Relaxed crystal structures

Ba2NdAlO5 (P21), relaxed in r2SCAN:
{"group": "P2_1", "cell": {"a": 7.372, "b": 6.146, "c": 7.567, "beta": 118.18}, "sites": [["Ba", "2a", 0.1382, 0, 0.3965], ["Ba", "2a", 0.2984, 0.5026, 0.145], ["Nd", "2a", 0.4046, 0.4978, 0.6703], ["Al", "2a", 0.1701, 0.9834, 0.8348], ["O", "2a", 0.0903, 0.5218, 0.3502], ["O", "2a", 0.2194, 0.016, 0.0861], ["O", "2a", 0.2303, 0.7138, 0.7982], ["O", "2a", 0.3157, 0.1711, 0.7757], ["O", "2a", 0.4987, 0.7651, 0.5143]]}

BaNdGaO4 (P212121), relaxed in r2SCAN:
{"group": "P2_12_12_1", "cell": {"a": 7.113, "b": 5.861, "c": 9.944}, "sites": [["Ba", "4a", 0.6703, 0.2443, 0.6711], ["Nd", "4a", 0.0025, 0.2637, 0.9504], ["Ga", "4a", 0.2153, 0.2366, 0.6672], ["O", "4a", 0.9996, 0.0853, 0.7208], ["O", "4a", 0.3483, 0.251, 0.8273], ["O", "4a", 0.2641, 0.4945, 0.567], ["O", "4a", 0.3029, 0.0063, 0.5536]]}

Ba2NdGaO5 (P21), relaxed in r2SCAN:
{"group": "P2_1", "cell": {"a": 7.418, "b": 6.176, "c": 7.671, "beta": 117.78}, "sites": [["Ba", "2a", 0.1398, 0, 0.3992], ["Ba", "2a", 0.2964, 0.5008, 0.1479], ["Nd", "2a", 0.4043, 0.4976, 0.6667], ["Ga", "2a", 0.1752, 0.9798, 0.8376], ["O", "2a", 0.0926, 0.5246, 0.3572], ["O", "2a", 0.2258, 0.0243, 0.0949], ["O", "2a", 0.2285, 0.6937, 0.8034], ["O", "2a", 0.3285, 0.1639, 0.7685], ["O", "2a", 0.4961, 0.7713, 0.5177]]}

BaNdInO4 (Cmcm), relaxed in r2SCAN:
{"group": "Cmcm", "cell": {"a": 4.126, "b": 17.888, "c": 6.046}, "sites": [["Ba", "4c", 0, 0.4291, 0.25], ["Nd", "4c", 0, 0.7249, 0.25], ["In", "4c", 0, 0.0849, 0.25], ["O", "4a", 0, 0, 0], ["O", "4c", 0, 0.5889, 0.25], ["O", "8f", 0, 0.1848, 0.0201]]}

SrNdInO4 (Cmc21), relaxed in r2SCAN:
{"group": "Cmc2_1", "cell": {"a": 4.082, "b": 17.582, "c": 6.032}, "sites": [["Sr", "4a", 0, 0.5666, 0.74], ["Nd", "4a", 0, 0.7265, 0.323], ["In", "4a", 0, 0.0827, 0.2748], ["O", "4a", 0, 0.0199, 0.9737], ["O", "4a", 0, 0.1712, 0.5772], ["O", "4a", 0, 0.196, 0.1215], ["O", "4a", 0, 0.586, 0.3144]]}

Ba3Nd2Y2O9 (R32), relaxed in r2SCAN:
{"group": "R32", "cell": {"a": 6.2, "c": 25.762}, "sites": [["Ba", "3a", 0, 0, 0], ["Ba", "6c", 0, 0, 0.4147], ["Nd", "6c", 0, 0, 0.1553], ["Y", "6c", 0, 0, 0.2828], ["O", "9d", 0.4302, 0, 0], ["O", "18f", 0.02, 0.5878, 0.4416]]}

BaNdO(BO3) (P-6m2), relaxed in r2SCAN:
{"group": "P-6m2", "cell": {"a": 5.17, "c": 4.621}, "sites": [["Ba", "1a", 0, 0, 0], ["Nd", "1d", "1/3", "2/3", 0.5], ["B", "1f", "2/3", "1/3", 0.5], ["O", "1c", "1/3", "2/3", 0], ["O", "3k", 0.8198, 0.1802, 0.5]]}

BaNdO(BO3) (P-62m), relaxed in r2SCAN:
{"group": "P-62m", "cell": {"a": 8.976, "c": 4.602}, "sites": [["Ba", "3f", 0.3224, 0, 0], ["Nd", "3g", 0.6636, 0, 0.5], ["B", "1b", 0, 0, 0.5], ["B", "2d", "1/3", "2/3", 0.5], ["O", "3f", 0.6847, 0, 0], ["O", "3g", 0.1528, 0, 0.5], ["O", "6k", 0.1805, 0.5138, 0.5]]}

BaNdO(BO3) (Pmc21), relaxed in r2SCAN:
{"group": "Pmc2_1", "cell": {"a": 4.617, "b": 5.176, "c": 8.953}, "sites": [["Ba", "2a", 0, 0.2559, 0.002], ["Nd", "2b", 0.5, 0.2476, 0.3353], ["B", "2b", 0.5, 0.2494, 0.6686], ["O", "2a", 0, 0.2635, 0.334], ["O", "2b", 0.5, 0.2482, 0.8217], ["O", "2b", 0.5, 0.4786, 0.592], ["O", "2b", 0.5, 0.0197, 0.5918]]}

BaNdO(BO3) (R32), relaxed in r2SCAN:
{"group": "R32", "cell": {"a": 8.962, "c": 13.844}, "sites": [["Ba", "9d", 0.3258, 0, 0], ["Nd", "9e", 0.6676, 0, 0.5], ["B", "3b", 0, 0, 0.5], ["B", "6c", 0, 0, 0.1713], ["O", "9d", 0.6814, 0, 0], ["O", "9e", 0.1531, 0, 0.5], ["O", "18f", 0.1529, -0.0003, 0.171]]}

Ba5Nd6O5(BO3)6 (R3m), relaxed in r2SCAN:
{"group": "R3m", "cell": {"a": 5.178, "c": 75.831}, "sites": [["Nd", "3a", "1/3", "2/3", 0.004], ["B", "3a", "2/3", "1/3", 0.0096], ["O", "9b", 0.8177, 0.1823, 0.0078], ["Ba", "3a", 0, 0, 0.0353], ["O", "3a", "1/3", "2/3", 0.0341], ["Nd", "3a", "1/3", "2/3", 0.0648], ["B", "3a", "2/3", "1/3", 0.0658], ["O", "9b", 0.8194, 0.1806, 0.0657], ["Ba", "3a", 0, 0, 0.0954], ["O", "3a", "1/3", "2/3", 0.0954], ["Nd", "3a", "1/3", "2/3", 0.1257], ["B", "3a", "2/3", "1/3", 0.1261], ["O", "9b", 0.8196, 0.1804, 0.1261], ["Ba", "3a", 0, 0, 0.1561], ["O", "3a", "1/3", "2/3", 0.1564], ["Nd", "3a", "1/3", "2/3", 0.1866], ["B", "3a", "2/3", "1/3", 0.1869], ["O", "9b", 0.8196, 0.1804, 0.1869], ["Ba", "3a", 0, 0, 0.217], ["O", "3a", "1/3", "2/3", 0.2174], ["Nd", "3a", "1/3", "2/3", 0.2474], ["B", "3a", "2/3", "1/3", 0.2475], ["O", "9b", 0.8196, 0.1804, 0.2476], ["Ba", "3a", 0, 0, 0.2778], ["O", "3a", "1/3", "2/3", 0.2785], ["Nd", "3a", "1/3", "2/3", 0.3076], ["B", "3a", "2/3", "1/3", 0.3079], ["O", "9b", 0.8203, 0.1797, 0.3074]]}

BaNdO(BO3) (Amm2), relaxed in r2SCAN:
{"group": "Amm2", "cell": {"a": 4.606, "b": 36.245, "c": 8.974}, "sites": [["Ba", "2a", 0, 0, 0.996], ["Ba", "4d", 0, 0.0692, 0.5112], ["Ba", "4d", 0, 0.145, 1.0114], ["Ba", "4d", 0, 0.2147, 0.5007], ["Nd", "2b", 0.5, 0, 0.3366], ["Nd", "4e", 0.5, 0.072, 0.841], ["Nd", "4e", 0.5, 0.1424, 0.3416], ["Nd", "4e", 0.5, 0.2144, 0.8367], ["B", "2b", 0.5, 0, 0.6729], ["B", "4e", 0.5, 0.0715, 0.173], ["B", "4e", 0.5, 0.1428, 0.673], ["B", "4e", 0.5, 0.2144, 0.1723], ["O", "2a", 0, 0, 0.3569], ["O", "4d", 0, 0.0678, 0.8314], ["O", "4d", 0, 0.1465, 0.3298], ["O", "4d", 0, 0.2145, 0.8513], ["O", "2b", 0.5, 0, 0.8257], ["O", "4e", 0.5, 0.0715, 0.3258], ["O", "4e", 0.5, 0.1428, 0.8259], ["O", "4e", 0.5, 0.2146, 0.3252], ["O", "4e", 0.5, 0.0328, 0.5965], ["O", "4e", 0.5, 0.0387, 0.0966], ["O", "4e", 0.5, 0.1043, 0.0964], ["O", "4e", 0.5, 0.1101, 0.5964], ["O", "4e", 0.5, 0.1756, 0.5965], ["O", "4e", 0.5, 0.1817, 0.096], ["O", "4e", 0.5, 0.2473, 0.0964]]}

BaNdO(BO3) (Pmc21), relaxed in r2SCAN:
{"group": "Pmc2_1", "cell": {"a": 4.61, "b": 10.349, "c": 8.97}, "sites": [["Ba", "2a", 0, 0.1237, 0.995], ["Ba", "2a", 0, 0.3684, 0.5043], ["Nd", "2b", 0.5, 0.1246, 0.3307], ["Nd", "2b", 0.5, 0.3764, 0.835], ["B", "2b", 0.5, 0.1245, 0.666], ["B", "2b", 0.5, 0.3754, 0.1667], ["O", "2a", 0, 0.1247, 0.3437], ["O", "2a", 0, 0.3635, 0.8246], ["O", "2b", 0.5, 0.124, 0.819], ["O", "2b", 0.5, 0.3756, 0.3196], ["O", "2b", 0.5, 0.0094, 0.59], ["O", "2b", 0.5, 0.239, 0.5896], ["O", "2b", 0.5, 0.2605, 0.0902], ["O", "2b", 0.5, 0.49, 0.09]]}

BaNdO(BO3) (Pm), relaxed in r2SCAN:
{"group": "Pm", "cell": {"a": 10.345, "b": 4.613, "c": 15.523, "beta": 119.95}, "sites": [["Ba", "1a", 0.9947, 0, 0.9974], ["Ba", "1a", -0.0025, 0, 0.3308], ["Ba", "1a", 0.0024, 0, 0.6696], ["Ba", "1a", 0.5057, 0, 0.0029], ["Ba", "1a", 0.4946, 0, 0.3362], ["Ba", "1a", 0.4943, 0, 0.6642], ["Nd", "1b", 0.1636, 0.5, 0.2211], ["Nd", "1b", 0.1634, 0.5, 0.5546], ["Nd", "1b", 0.1676, 0.5, 0.8903], ["Nd", "1b", 0.6646, 0.5, 0.2236], ["Nd", "1b", 0.666, 0.5, 0.5568], ["Nd", "1b", 0.664, 0.5, 0.8878], ["B", "1b", 0.332, 0.5, 0.1116], ["B", "1b", 0.3305, 0.5, 0.4445], ["B", "1b", 0.3321, 0.5, 0.7783], ["B", "1b", 0.8319, 0.5, 0.1111], ["B", "1b", 0.8311, 0.5, 0.4448], ["B", "1b", 0.8315, 0.5, 0.7777], ["O", "1a", 0.1687, 0, 0.2287], ["O", "1a", 0.1712, 0, 0.5624], ["O", "1a", 0.1539, 0, 0.8839], ["O", "1a", 0.6706, 0, 0.2173], ["O", "1a", 0.6522, 0, 0.5505], ["O", "1a", 0.6718, 0, 0.8954], ["O", "1b", 0.4083, 0.5, 0.0604], ["O", "1b", 0.4069, 0.5, 0.3935], ["O", "1b", 0.409, 0.5, 0.7276], ["O", "1b", 0.9091, 0.5, 0.0604], ["O", "1b", 0.9079, 0.5, 0.3939], ["O", "1b", 0.9073, 0.5, 0.7262], ["O", "1b", 0.4085, 0.5, 0.2135], ["O", "1b", 0.4067, 0.5, 0.5465], ["O", "1b", 0.4086, 0.5, 0.8804], ["O", "1b", 0.9086, 0.5, 0.2131], ["O", "1b", 0.9074, 0.5, 0.5468], ["O", "1b", 0.9077, 0.5, 0.8796], ["O", "1b", 0.1789, 0.5, 0.0606], ["O", "1b", 0.1774, 0.5, 0.3939], ["O", "1b", 0.1792, 0.5, 0.7276], ["O", "1b", 0.6791, 0.5, 0.0601], ["O", "1b", 0.6781, 0.5, 0.3936], ["O", "1b", 0.6783, 0.5, 0.7267]]}

BaNdO(BO3) (P-62m), relaxed in PBE0:
{"group": "P-62m", "cell": {"a": 8.98, "c": 4.583}, "sites": [["Ba", "3f", 0.3196, 0, 0], ["Nd", "3g", 0.6627, 0, 0.5], ["B", "1b", 0, 0, 0.5], ["B", "2d", "1/3", "2/3", 0.5], ["O", "3f", 0.6871, 0, 0], ["O", "3g", 0.1523, 0, 0.5], ["O", "6k", 0.181, 0.5143, 0.5]]}
